Relaxed structures from a DFT study of Zn substituting for Si at the (110) twin boundary in MnP-type NiSi

They can include metastable forms and reference structures, such as a clean host or a free molecule. Learned potentials proposed many of the starting structures, and made any amorphous part.

A periodic cell (Ni48Si47Zn), relaxed in r2SCAN:
96
Lattice="10.2221 0 0 0 10.034 0 0 0 11.1379" pbc="T T T"
Zn 0.931 0.836 0.546
Si 6.041 0.836 0.465
Si 0.915 4.169 0.455
Si 6.025 4.179 0.453
Si 0.915 7.537 0.455
Si 6.026 7.528 0.454
Ni 2.52 5.853 1.047
Ni 7.621 5.853 1.044
Ni 7.623 2.52 1.054
Ni 2.557 2.584 1.063
Ni 2.558 9.124 1.064
Ni 7.623 9.186 1.054
Ni 5.085 2.509 1.728
Ni 5.076 5.854 1.728
Ni 10.189 5.853 1.726
Ni 5.085 9.198 1.728
Ni 10.12 2.621 1.786
Ni 10.12 9.086 1.786
Si 3.443 0.837 2.264
Si 8.613 0.836 2.292
Si 3.485 4.198 2.334
Si 8.558 4.211 2.341
Si 3.485 7.509 2.334
Si 8.557 7.496 2.341
Si 1.629 2.522 3.218
Si 6.753 2.499 3.248
Si 1.65 5.854 3.25
Si 1.629 9.185 3.218
Si 6.753 9.207 3.248
Si 6.745 5.854 3.255
Ni 0.043 0.837 3.824
Ni 5.13 0.837 3.818
Ni 5.155 4.181 3.844
Ni 5.154 7.526 3.845
Ni 0.035 4.214 3.856
Ni 0.035 7.493 3.855
Ni 2.583 0.836 4.491
Ni 7.712 0.836 4.508
Ni 2.596 4.178 4.52
Ni 7.698 4.179 4.524
Ni 2.596 7.53 4.52
Ni 7.698 7.528 4.525
Si 4.19 2.502 5.097
Si 9.313 2.514 5.093
Si 4.195 5.854 5.111
Si 9.298 5.854 5.13
Si 4.19 9.206 5.098
Si 9.313 9.194 5.092
Si 0.914 0.837 6.024
Si 6.024 0.836 6.015
Si 0.914 4.188 6.036
Si 6.019 4.181 6.04
Si 0.914 7.519 6.035
Si 6.019 7.526 6.04
Ni 2.513 2.507 6.616
Ni 7.627 2.508 6.611
Ni 2.517 5.854 6.624
Ni 7.619 5.854 6.63
Ni 2.513 9.2 6.616
Ni 7.627 9.198 6.611
Ni 5.071 2.503 7.294
Ni 10.185 2.513 7.289
Ni 5.07 5.854 7.306
Ni 10.181 5.854 7.312
Ni 5.072 9.204 7.295
Ni 10.185 9.194 7.289
Si 3.475 0.837 7.882
Si 8.579 0.837 7.872
Si 3.466 4.175 7.887
Si 8.581 4.178 7.887
Si 3.466 7.532 7.887
Si 8.581 7.53 7.888
Si 1.629 2.487 8.829
Si 6.757 2.507 8.81
Si 1.643 5.854 8.82
Si 6.755 5.854 8.825
Si 1.629 9.22 8.831
Si 6.757 9.2 8.81
Ni 0.013 0.837 9.365
Ni 5.17 0.836 9.4
Ni 0.039 4.182 9.399
Ni 5.153 4.179 9.398
Ni 0.039 7.527 9.4
Ni 5.153 7.528 9.398
Ni 2.648 0.838 10.038
Ni 7.716 0.837 10.081
Ni 2.597 4.177 10.076
Ni 7.714 4.172 10.082
Ni 2.596 7.53 10.077
Ni 7.714 7.536 10.083
Si 4.201 2.506 10.669
Si 9.336 2.497 10.696
Si 4.2 5.854 10.664
Si 9.309 5.854 10.667
Si 4.2 9.202 10.669
Si 9.336 9.211 10.696

A periodic cell (Ni72Si71Zn), relaxed in r2SCAN with the first 24 atoms held:
144
Lattice="5.5689 6.1081 0 -5.5689 6.1081 0 0 0 25.0817" pbc="T T T"
Ni -0.311 5.533 0.007
Ni -0.311 11.641 0.007
Si -0.963 3.313 0.412
Si -0.963 9.421 0.412
Si -1.763 7.01 0.972
Si 3.806 7.011 0.972
Ni 0.387 1.621 1.335
Ni -2.457 4.832 1.305
Ni 3.112 4.832 1.305
Ni 0.387 7.729 1.335
Si -4.619 5.471 1.932
Si 0.95 5.47 1.932
Si -1.834 2.417 23.15
Si -1.834 8.524 23.15
Ni -2.398 4.675 23.747
Ni 3.171 4.675 23.747
Ni 0.327 1.778 23.777
Ni 0.327 7.886 23.777
Si 1.022 3.957 24.109
Si 1.022 10.065 24.109
Si -3.747 6.367 24.67
Si 1.822 6.367 24.67
Ni -3.096 8.587 25.075
Ni 2.473 8.587 25.075
Si 1.89 3.082 2.24
Si 1.891 9.19 2.241
Ni -0.347 3.761 2.733
Ni -0.345 9.867 2.735
Ni -3.112 6.899 2.865
Ni 2.457 6.899 2.866
Si -0.903 1.534 3.276
Si -0.905 7.64 3.274
Si -1.855 5.164 3.639
Si 3.718 5.164 3.635
Ni -2.442 2.939 4.201
Ni -5.226 5.92 4.165
Ni 0.343 5.92 4.165
Ni -2.442 9.046 4.2
Si 0.939 3.658 4.652
Si 0.94 9.77 4.656
Si -3.714 7.338 5.095
Si 1.859 7.337 5.097
Ni -0.341 1.956 5.541
Ni -0.341 8.068 5.535
Ni -3.125 5.08 5.587
Ni 2.448 5.079 5.575
Si -0.929 5.799 6.076
Si 4.646 5.794 6.08
Si -1.862 3.358 6.466
Si -1.86 9.469 6.469
Ni 0.331 4.072 6.947
Ni -2.449 7.197 7.006
Ni 3.127 7.194 7.013
Ni 0.337 10.181 6.96
Si 0.92 1.825 7.468
Si 0.927 7.93 7.452
Si -3.735 5.498 7.889
Si 1.821 5.494 7.855
Ni -0.349 6.222 8.339
Ni 2.44 3.235 8.376
Ni 5.224 6.226 8.351
Ni 2.447 9.347 8.374
Si -0.917 3.993 8.913
Si -0.923 10.111 8.923
Si -1.88 7.631 9.262
Si 3.693 7.632 9.293
Ni 0.336 2.267 9.71
Ni 3.101 5.412 9.71
Ni 0.319 8.366 9.671
Ni -2.434 5.405 9.789
Si -4.697 6.062 10.326
Si 0.911 6.079 10.301
Si 1.886 3.707 10.625
Si 1.861 9.807 10.597
Ni -0.306 4.303 11.243
Ni -3.155 7.511 11.194
Ni 2.346 7.622 11.18
Ni -0.248 10.35 11.256
Si -1.047 2.111 11.604
Si -1.023 8.232 11.582
Si -1.809 5.824 12.115
Zn 3.729 5.822 12.107
Ni -2.461 3.63 12.547
Ni 0.324 6.663 12.542
Ni 0.383 0.616 12.561
Ni 3.069 3.526 12.572
Si 0.964 8.896 12.947
Si 0.952 2.796 12.958
Si -3.799 5.208 13.504
Si 1.765 5.184 13.492
Ni -0.386 4.487 13.881
Ni -3.085 7.384 13.866
Ni 2.443 7.411 13.889
Ni -0.361 10.585 13.889
Si 4.64 6.751 14.438
Si -0.925 6.747 14.471
Si -1.887 3.032 14.792
Si -1.87 9.136 14.791
Ni 0.345 2.352 15.285
Ni 0.35 8.461 15.293
Ni -2.444 5.328 15.402
Ni 3.123 5.326 15.368
Si 0.911 4.586 15.809
Si 0.915 10.693 15.813
Si -3.709 7.057 16.178
Si 1.864 7.051 16.181
Ni 2.443 3.179 16.736
Ni -0.336 6.304 16.712
Ni 5.229 6.304 16.698
Ni 2.442 9.285 16.747
Si -0.94 2.449 17.198
Si -0.941 8.559 17.202
Si -1.853 4.885 17.63
Si 3.713 4.889 17.617
Ni 0.345 4.15 18.074
Ni -2.444 7.138 18.131
Ni 3.127 7.139 18.13
Ni 0.343 10.259 18.076
Si -4.643 6.42 18.612
Si 0.931 6.421 18.617
Si 1.862 2.75 19.004
Si 1.861 8.859 19.009
Ni -0.334 2.031 19.499
Ni -3.123 5.02 19.546
Ni 2.448 5.019 19.543
Ni -0.334 8.139 19.5
Si -0.924 4.289 19.988
Si -0.925 10.398 19.986
Si -1.841 6.719 20.43
Si 3.729 6.72 20.43
Ni -2.438 2.871 20.916
Ni -5.224 5.998 20.881
Ni 0.346 5.998 20.883
Ni -2.438 8.978 20.914
Si 0.934 2.115 21.445
Si 0.934 8.223 21.446
Si -3.69 4.589 21.807
Si 1.881 4.589 21.806
Ni -0.328 3.847 22.217
Ni -0.328 9.954 22.217
Ni -3.131 6.816 22.347
Ni 2.439 6.816 22.347
Si -0.895 6.136 22.843
Si 4.675 6.136 22.842

A periodic cell (Ni72Si71Zn), relaxed in r2SCAN with the first 24 atoms held:
144
Lattice="5.5689 6.1081 0 -5.5689 6.1081 0 0 0 25.0817" pbc="T T T"
Ni -0.311 5.533 0.007
Ni -0.311 11.641 0.007
Si -0.963 3.313 0.412
Si -0.963 9.421 0.412
Si -1.763 7.01 0.972
Si 3.806 7.011 0.972
Ni 0.387 1.621 1.335
Ni -2.457 4.832 1.305
Ni 3.112 4.832 1.305
Ni 0.387 7.729 1.335
Si -4.619 5.471 1.932
Si 0.95 5.47 1.932
Si -1.834 2.417 23.15
Si -1.834 8.524 23.15
Ni -2.398 4.675 23.747
Ni 3.171 4.675 23.747
Ni 0.327 1.778 23.777
Ni 0.327 7.886 23.777
Si 1.022 3.957 24.109
Si 1.022 10.065 24.109
Si -3.747 6.367 24.67
Si 1.822 6.367 24.67
Ni -3.096 8.587 25.075
Ni 2.473 8.587 25.075
Si 1.889 3.084 2.24
Si 1.889 9.192 2.24
Ni -0.346 3.762 2.735
Ni -0.347 9.871 2.736
Ni -3.111 6.901 2.865
Ni 2.456 6.902 2.864
Si -0.905 1.536 3.274
Si -0.904 7.644 3.275
Si -1.851 5.169 3.639
Si 3.716 5.169 3.639
Ni -2.442 2.944 4.199
Ni -5.223 5.927 4.163
Ni 0.343 5.923 4.168
Ni -2.44 9.052 4.199
Si 0.943 3.667 4.654
Si 0.941 9.777 4.656
Si -3.708 7.344 5.097
Si 1.858 7.342 5.091
Ni -0.339 1.965 5.534
Ni -0.341 8.076 5.537
Ni -3.122 5.087 5.582
Ni 2.449 5.084 5.586
Si -0.926 5.809 6.084
Si 4.646 5.799 6.073
Si -1.853 3.37 6.462
Si -1.858 9.475 6.47
Ni 0.339 4.088 6.953
Ni -2.445 7.206 7.018
Ni 3.127 7.201 7
Ni 0.336 10.188 6.961
Si 0.934 7.939 7.448
Si 0.926 1.83 7.453
Si -3.728 5.504 7.883
Si 1.839 5.508 7.889
Ni 5.217 6.226 8.331
Ni 2.435 3.257 8.366
Ni -0.346 6.236 8.351
Ni 2.455 9.364 8.367
Si -0.928 4.011 8.905
Si -0.926 10.094 8.933
Si 3.685 7.637 9.262
Si -1.88 7.658 9.3
Ni 0.367 8.364 9.632
Ni 0.323 2.277 9.672
Ni -2.442 5.413 9.802
Ni 3.123 5.409 9.802
Si -4.687 6.086 10.28
Si 0.888 6.075 10.311
Si 1.872 3.669 10.624
Si 1.822 9.807 10.596
Ni -0.315 4.314 11.239
Ni -3.242 7.517 11.199
Ni 2.395 7.537 11.208
Ni -0.319 10.499 11.207
Si -1.02 2.143 11.567
Zn -1.037 8.249 11.651
Si 3.73 5.844 12.136
Si -1.806 5.859 12.115
Ni -2.473 3.625 12.518
Ni 0.299 0.56 12.552
Ni 3.051 3.683 12.585
Ni 0.365 6.592 12.574
Si 0.971 2.774 12.946
Si 0.964 8.856 12.904
Si -3.811 5.184 13.484
Si 1.756 5.187 13.555
Ni -3.096 7.359 13.824
Ni -0.378 10.56 13.849
Ni -0.388 4.45 13.887
Ni 2.47 7.37 13.856
Si -0.932 6.727 14.449
Si 4.626 6.725 14.475
Si -1.894 3.01 14.778
Si -1.888 9.112 14.77
Ni 0.347 2.331 15.274
Ni 0.35 8.439 15.267
Ni -2.456 5.309 15.384
Ni 3.121 5.299 15.412
Si 0.898 4.554 15.828
Si 0.903 10.671 15.795
Si -3.709 7.038 16.165
Si 1.855 7.035 16.175
Ni 2.446 3.153 16.74
Ni -0.344 6.287 16.704
Ni 5.23 6.285 16.705
Ni 2.44 9.268 16.733
Si -0.941 2.433 17.194
Si -0.936 8.542 17.186
Si -1.859 4.868 17.621
Si 3.716 4.864 17.633
Ni 0.341 4.134 18.08
Ni -2.445 7.123 18.119
Ni 3.122 7.123 18.124
Ni 0.344 10.244 18.069
Si -4.642 6.409 18.612
Si 0.925 6.407 18.613
Si 1.865 2.736 19.005
Si 1.864 8.847 19.002
Ni -0.335 2.021 19.497
Ni -3.123 5.01 19.542
Ni 2.446 5.01 19.547
Ni -0.334 8.129 19.494
Si -0.926 4.282 19.989
Si -0.921 10.388 19.987
Si -1.844 6.714 20.425
Si 3.727 6.712 20.428
Ni -2.439 2.863 20.914
Ni -5.224 5.993 20.881
Ni 0.344 5.992 20.881
Ni -2.437 8.972 20.915
Si 0.933 2.11 21.444
Si 0.932 8.218 21.442
Si -3.688 4.585 21.805
Si 1.881 4.585 21.807
Ni -0.327 3.843 22.216
Ni -0.327 9.952 22.217
Ni -3.13 6.813 22.347
Ni 2.438 6.814 22.346
Si -0.894 6.135 22.841
Si 4.675 6.136 22.842

A periodic cell (Ni72Si71Zn), relaxed in r2SCAN with the first 24 atoms held:
144
Lattice="5.5689 6.1081 0 -5.5689 6.1081 0 0 0 25.0817" pbc="T T T"
Ni -0.311 5.533 0.007
Ni -0.311 11.641 0.007
Si -0.963 3.313 0.412
Si -0.963 9.421 0.412
Si -1.763 7.01 0.972
Si 3.806 7.011 0.972
Ni 0.387 1.621 1.335
Ni -2.457 4.832 1.305
Ni 3.112 4.832 1.305
Ni 0.387 7.729 1.335
Si -4.619 5.471 1.932
Si 0.95 5.47 1.932
Si -1.834 2.417 23.15
Si -1.834 8.524 23.15
Ni -2.398 4.675 23.747
Ni 3.171 4.675 23.747
Ni 0.327 1.778 23.777
Ni 0.327 7.886 23.777
Si 1.022 3.957 24.109
Si 1.022 10.065 24.109
Si -3.747 6.367 24.67
Si 1.822 6.367 24.67
Ni -3.096 8.587 25.075
Ni 2.473 8.587 25.075
Si 1.887 3.085 2.237
Si 1.889 9.192 2.241
Ni -0.348 3.763 2.734
Ni -0.347 9.871 2.735
Ni -3.113 6.903 2.861
Ni 2.455 6.903 2.865
Si -0.908 1.538 3.274
Si -0.904 7.643 3.272
Si -1.852 5.171 3.637
Si 3.714 5.17 3.638
Ni -2.441 2.947 4.201
Ni -5.227 5.928 4.162
Ni 0.345 5.926 4.166
Ni -2.442 9.053 4.191
Si 0.94 3.668 4.653
Si 0.944 9.779 4.652
Si -3.717 7.348 5.09
Si 1.859 7.346 5.097
Ni -0.347 1.968 5.534
Ni -0.335 8.077 5.529
Ni -3.121 5.09 5.58
Ni 2.443 5.09 5.585
Si -0.926 5.81 6.076
Si 4.641 5.81 6.075
Si -1.843 9.482 6.441
Si -1.859 3.372 6.47
Ni 0.328 4.092 6.954
Ni -2.444 7.21 6.988
Ni 3.117 7.205 7.015
Ni 0.34 10.2 6.952
Si 0.928 1.845 7.452
Si 0.919 7.954 7.46
Si -3.726 5.519 7.876
Si 1.817 5.51 7.898
Ni 2.451 3.27 8.289
Ni 5.238 6.246 8.322
Ni -0.372 6.266 8.341
Ni 2.436 9.378 8.37
Si -0.897 4.028 8.939
Si -0.967 10.134 8.897
Si -1.946 7.667 9.279
Si 3.704 7.692 9.255
Ni 0.298 2.243 9.688
Ni 3.171 5.538 9.741
Ni 0.294 8.39 9.688
Ni -2.456 5.412 9.792
Si -4.692 6.081 10.293
Si 0.901 6.073 10.28
Zn 1.942 3.708 10.609
Si 1.826 9.809 10.607
Ni 2.388 7.56 11.202
Ni -0.351 10.432 11.231
Ni -0.362 4.354 11.251
Ni -3.173 7.483 11.252
Si -1.026 2.163 11.576
Si -1.051 8.256 11.589
Si -1.827 5.83 12.13
Si 3.717 5.829 12.095
Ni 0.294 0.564 12.544
Ni -2.49 3.616 12.545
Ni 0.311 6.675 12.531
Ni 3.159 3.616 12.675
Si 0.999 2.787 12.893
Si 0.954 8.886 12.955
Si -3.808 5.205 13.514
Si 1.748 5.189 13.489
Ni 2.451 7.37 13.847
Ni -0.389 4.467 13.864
Ni -3.095 7.376 13.855
Ni -0.356 10.581 13.901
Si -0.925 6.728 14.47
Si 4.617 6.734 14.458
Si -1.892 3.013 14.778
Si -1.863 9.11 14.825
Ni 0.345 2.333 15.256
Ni 0.359 8.441 15.292
Ni -2.444 5.313 15.401
Ni 3.113 5.294 15.378
Si 0.902 4.56 15.806
Si 0.922 10.674 15.823
Si -3.713 7.044 16.171
Si 1.866 7.029 16.177
Ni 2.439 3.16 16.749
Ni -0.336 6.285 16.71
Ni 5.228 6.285 16.698
Ni 2.45 9.264 16.743
Si -0.931 2.433 17.187
Si -0.937 8.541 17.207
Si -1.852 4.868 17.63
Si 3.712 4.872 17.622
Ni 0.344 4.137 18.075
Ni -2.447 7.123 18.125
Ni 3.129 7.126 18.125
Ni 0.345 10.245 18.079
Si -4.644 6.408 18.611
Si 0.931 6.41 18.615
Si 1.863 2.738 19.009
Si 1.867 8.847 19.007
Ni -0.334 2.022 19.496
Ni -3.122 5.011 19.546
Ni 2.449 5.01 19.544
Ni -0.333 8.129 19.5
Si -0.922 4.282 19.989
Si -0.923 10.389 19.99
Si -1.842 6.713 20.429
Si 3.727 6.714 20.428
Ni -2.437 2.865 20.916
Ni -5.224 5.993 20.881
Ni 0.346 5.993 20.882
Ni -2.438 8.972 20.917
Si 0.933 2.111 21.444
Si 0.934 8.219 21.446
Si -3.688 4.586 21.807
Si 1.882 4.586 21.807
Ni -0.327 3.844 22.218
Ni -0.327 9.952 22.218
Ni -3.13 6.813 22.347
Ni 2.44 6.813 22.347
Si -0.893 6.135 22.842
Si 4.675 6.136 22.841

A periodic cell (Ni72Si71Zn), relaxed in r2SCAN with the first 24 atoms held:
144
Lattice="5.5689 6.1081 0 -5.5689 6.1081 0 0 0 25.0817" pbc="T T T"
Ni -0.311 5.533 0.007
Ni -0.311 11.641 0.007
Si -0.963 3.313 0.412
Si -0.963 9.421 0.412
Si -1.763 7.01 0.972
Si 3.806 7.011 0.972
Ni 0.387 1.621 1.335
Ni -2.457 4.832 1.305
Ni 3.112 4.832 1.305
Ni 0.387 7.729 1.335
Si -4.619 5.471 1.932
Si 0.95 5.47 1.932
Si -1.834 2.417 23.15
Si -1.834 8.524 23.15
Ni -2.398 4.675 23.747
Ni 3.171 4.675 23.747
Ni 0.327 1.778 23.777
Ni 0.327 7.886 23.777
Si 1.022 3.957 24.109
Si 1.022 10.065 24.109
Si -3.747 6.367 24.67
Si 1.822 6.367 24.67
Ni -3.096 8.587 25.075
Ni 2.473 8.587 25.075
Si 1.89 3.084 2.242
Si 1.887 9.192 2.241
Ni -0.346 3.76 2.733
Ni -0.348 9.871 2.735
Ni -3.114 6.904 2.859
Ni 2.457 6.901 2.862
Si -0.906 1.536 3.273
Si -0.905 7.648 3.276
Si -1.855 5.167 3.628
Si 3.715 5.168 3.64
Ni -2.443 2.944 4.198
Ni -5.229 5.921 4.162
Ni 0.348 5.929 4.153
Ni -2.44 9.051 4.203
Si 0.943 3.673 4.654
Si 0.938 9.768 4.655
Si -3.726 7.347 5.082
Si 1.861 7.343 5.093
Ni -0.346 1.972 5.532
Ni -0.337 8.069 5.548
Ni -3.128 5.084 5.575
Ni 2.451 5.089 5.588
Si -0.945 5.796 6.032
Si 4.652 5.806 6.082
Si -1.858 3.371 6.469
Si -1.857 9.482 6.471
Ni 0.338 4.088 6.943
Ni -2.461 7.22 6.974
Ni 3.138 7.21 7.001
Ni 0.349 10.193 6.959
Si 0.927 1.84 7.451
Si 0.948 7.933 7.462
Si -3.71 5.512 7.882
Si 1.827 5.52 7.901
Ni -0.392 6.245 8.209
Ni 5.239 6.239 8.344
Ni 2.442 3.254 8.382
Ni 2.462 9.362 8.381
Si -0.892 4.015 8.918
Si -0.929 10.132 8.893
Si -1.852 7.634 9.245
Si 3.666 7.616 9.286
Ni 0.33 8.442 9.643
Ni 0.33 2.251 9.691
Ni -2.405 5.41 9.802
Ni 3.155 5.386 9.797
Si -4.653 6.076 10.301
Zn 0.784 6.092 10.308
Si 1.833 3.707 10.613
Si 1.872 9.796 10.616
Ni -3.137 7.531 11.204
Ni -0.297 10.431 11.245
Ni -0.332 4.199 11.305
Ni 2.425 7.557 11.26
Si -0.976 8.239 11.545
Si -1.031 2.095 11.592
Si -1.772 5.818 12.114
Si 3.747 5.817 12.098
Ni 0.322 0.55 12.548
Ni 3.116 3.603 12.53
Ni -2.466 3.613 12.569
Ni 0.308 6.71 12.642
Si 0.97 2.787 12.935
Si 0.979 8.905 12.948
Si -3.789 5.201 13.51
Si 1.779 5.201 13.493
Ni -0.375 4.488 13.881
Ni -3.123 7.384 13.863
Ni 2.471 7.381 13.876
Ni -0.377 10.592 13.879
Si -0.975 6.746 14.497
Si 4.631 6.742 14.469
Si -1.876 3.024 14.794
Si -1.892 9.138 14.782
Ni 0.351 2.349 15.279
Ni 0.344 8.446 15.267
Ni -2.46 5.313 15.417
Ni 3.118 5.318 15.405
Si 0.913 4.577 15.814
Si 0.902 10.674 15.816
Si -3.719 7.049 16.186
Si 1.852 7.046 16.182
Ni 2.442 3.169 16.743
Ni -0.344 6.292 16.717
Ni 5.227 6.293 16.708
Ni 2.442 9.272 16.744
Si -0.937 2.439 17.198
Si -0.938 8.549 17.192
Si -1.856 4.871 17.639
Si 3.715 4.874 17.632
Ni 0.343 4.141 18.077
Ni -2.446 7.132 18.128
Ni 3.124 7.13 18.126
Ni 0.343 10.25 18.079
Si -4.644 6.413 18.618
Si 0.928 6.413 18.619
Si 1.861 2.743 19.008
Si 1.863 8.852 19.008
Ni -0.336 2.026 19.501
Ni 2.446 5.014 19.547
Ni -0.335 8.133 19.497
Ni -3.124 5.015 19.551
Si -0.923 4.285 19.992
Si -0.924 10.393 19.991
Si -1.841 6.716 20.43
Si 3.727 6.716 20.43
Ni -2.439 2.866 20.918
Ni -5.225 5.995 20.884
Ni 0.345 5.996 20.885
Ni -2.438 8.974 20.916
Si 0.933 2.112 21.446
Si 0.933 8.221 21.445
Si -3.689 4.586 21.809
Si 1.881 4.587 21.808
Ni -0.327 3.845 22.219
Ni -0.328 9.953 22.219
Ni -3.131 6.815 22.348
Ni 2.438 6.815 22.349
Si -0.895 6.137 22.843
Si 4.675 6.136 22.844

A periodic cell (Ni72Si71Zn), relaxed in r2SCAN with the first 24 atoms held:
144
Lattice="5.5689 6.1081 0 -5.5689 6.1081 0 0 0 25.0817" pbc="T T T"
Ni -0.311 5.533 0.007
Ni -0.311 11.641 0.007
Si -0.963 3.313 0.412
Si -0.963 9.421 0.412
Si -1.763 7.01 0.972
Si 3.806 7.011 0.972
Ni 0.387 1.621 1.335
Ni -2.457 4.832 1.305
Ni 3.112 4.832 1.305
Ni 0.387 7.729 1.335
Si -4.619 5.471 1.932
Si 0.95 5.47 1.932
Si -1.834 2.417 23.15
Si -1.834 8.524 23.15
Ni -2.398 4.675 23.747
Ni 3.171 4.675 23.747
Ni 0.327 1.778 23.777
Ni 0.327 7.886 23.777
Si 1.022 3.957 24.109
Si 1.022 10.065 24.109
Si -3.747 6.367 24.67
Si 1.822 6.367 24.67
Ni -3.096 8.587 25.075
Ni 2.473 8.587 25.075
Si 1.891 3.083 2.241
Si 1.888 9.192 2.24
Ni -0.345 3.762 2.731
Ni -0.347 9.871 2.737
Ni -3.112 6.903 2.856
Ni 2.456 6.903 2.862
Si -0.908 1.538 3.275
Si -0.902 7.642 3.273
Si -1.848 5.171 3.635
Si 3.716 5.171 3.643
Ni -2.441 2.947 4.196
Ni -5.228 5.926 4.159
Ni 0.352 5.923 4.162
Ni -2.435 9.054 4.2
Si 0.948 3.67 4.65
Si 0.946 9.782 4.654
Si -3.729 7.349 5.068
Si 1.86 7.345 5.093
Ni -0.342 1.973 5.534
Ni -0.329 8.084 5.528
Ni -3.121 5.09 5.568
Ni 2.46 5.085 5.595
Si -0.928 5.818 6.068
Si 4.66 5.814 6.085
Si -1.857 3.381 6.459
Si -1.832 9.48 6.48
Ni 0.325 4.1 6.92
Ni -2.45 7.228 6.913
Ni 3.136 7.22 6.996
Ni 0.368 10.221 6.963
Si 0.962 1.85 7.449
Si 0.914 7.955 7.464
Si -3.655 5.534 7.903
Si 1.832 5.549 7.872
Ni 2.393 3.377 8.31
Ni -0.306 6.206 8.314
Ni 5.259 6.232 8.35
Ni 2.46 9.353 8.367
Si -0.906 4.007 8.896
Si -0.942 10.095 8.891
Zn -1.998 7.626 9.255
Si 3.702 7.632 9.262
Ni 0.349 2.263 9.68
Ni 0.355 8.389 9.685
Ni 3.132 5.414 9.802
Ni -2.437 5.328 9.858
Si -4.642 6.081 10.317
Si 0.873 6.089 10.292
Si 1.868 3.67 10.593
Si 1.835 9.778 10.609
Ni -0.306 4.315 11.238
Ni 2.405 7.525 11.213
Ni -0.327 10.419 11.227
Ni -3.236 7.542 11.359
Si -1.048 8.231 11.524
Si -1.017 2.141 11.572
Si -1.812 5.846 12.11
Si 3.746 5.832 12.115
Ni -2.469 3.628 12.531
Ni 3.105 3.628 12.543
Ni 0.286 0.553 12.574
Ni 0.309 6.682 12.554
Si 0.949 8.9 12.927
Si 0.967 2.786 12.955
Si -3.8 5.206 13.508
Si 1.765 5.204 13.509
Ni -0.385 4.485 13.873
Ni -3.13 7.385 13.909
Ni 2.443 7.388 13.857
Ni -0.384 10.591 13.875
Si -0.957 6.743 14.474
Si 4.605 6.749 14.481
Si -1.895 3.029 14.779
Si -1.887 9.139 14.788
Ni 0.337 2.35 15.282
Ni 0.341 8.456 15.267
Ni -2.462 5.315 15.411
Ni 3.107 5.318 15.411
Si 0.899 4.577 15.815
Si 0.896 10.682 15.815
Si -3.729 7.047 16.193
Si 1.844 7.052 16.18
Ni 2.437 3.17 16.744
Ni -0.35 6.296 16.71
Ni 5.218 6.295 16.713
Ni 2.436 9.279 16.74
Si -0.947 2.444 17.198
Si -0.942 8.552 17.193
Si -1.861 4.876 17.635
Si 3.708 4.875 17.636
Ni 0.337 4.144 18.078
Ni -2.451 7.134 18.127
Ni 3.116 7.134 18.125
Ni 0.337 10.252 18.08
Si -4.649 6.416 18.62
Si 0.92 6.416 18.617
Si 1.858 2.746 19.009
Si 1.858 8.855 19.007
Ni -0.34 2.029 19.501
Ni -3.128 5.017 19.55
Ni 2.44 5.017 19.549
Ni -0.34 8.137 19.499
Si -0.929 4.288 19.991
Si -0.929 10.395 19.993
Si -1.845 6.719 20.43
Si 3.723 6.718 20.429
Ni -2.442 2.868 20.917
Ni -5.228 5.997 20.885
Ni 0.342 5.997 20.883
Ni -2.442 8.976 20.918
Si 0.931 2.114 21.447
Si 0.93 8.222 21.445
Si -3.691 4.588 21.809
Si 1.878 4.589 21.809
Ni -0.33 3.847 22.218
Ni -0.33 9.954 22.22
Ni -3.133 6.815 22.349
Ni 2.436 6.816 22.348
Si -0.896 6.137 22.843
Si 4.672 6.137 22.844
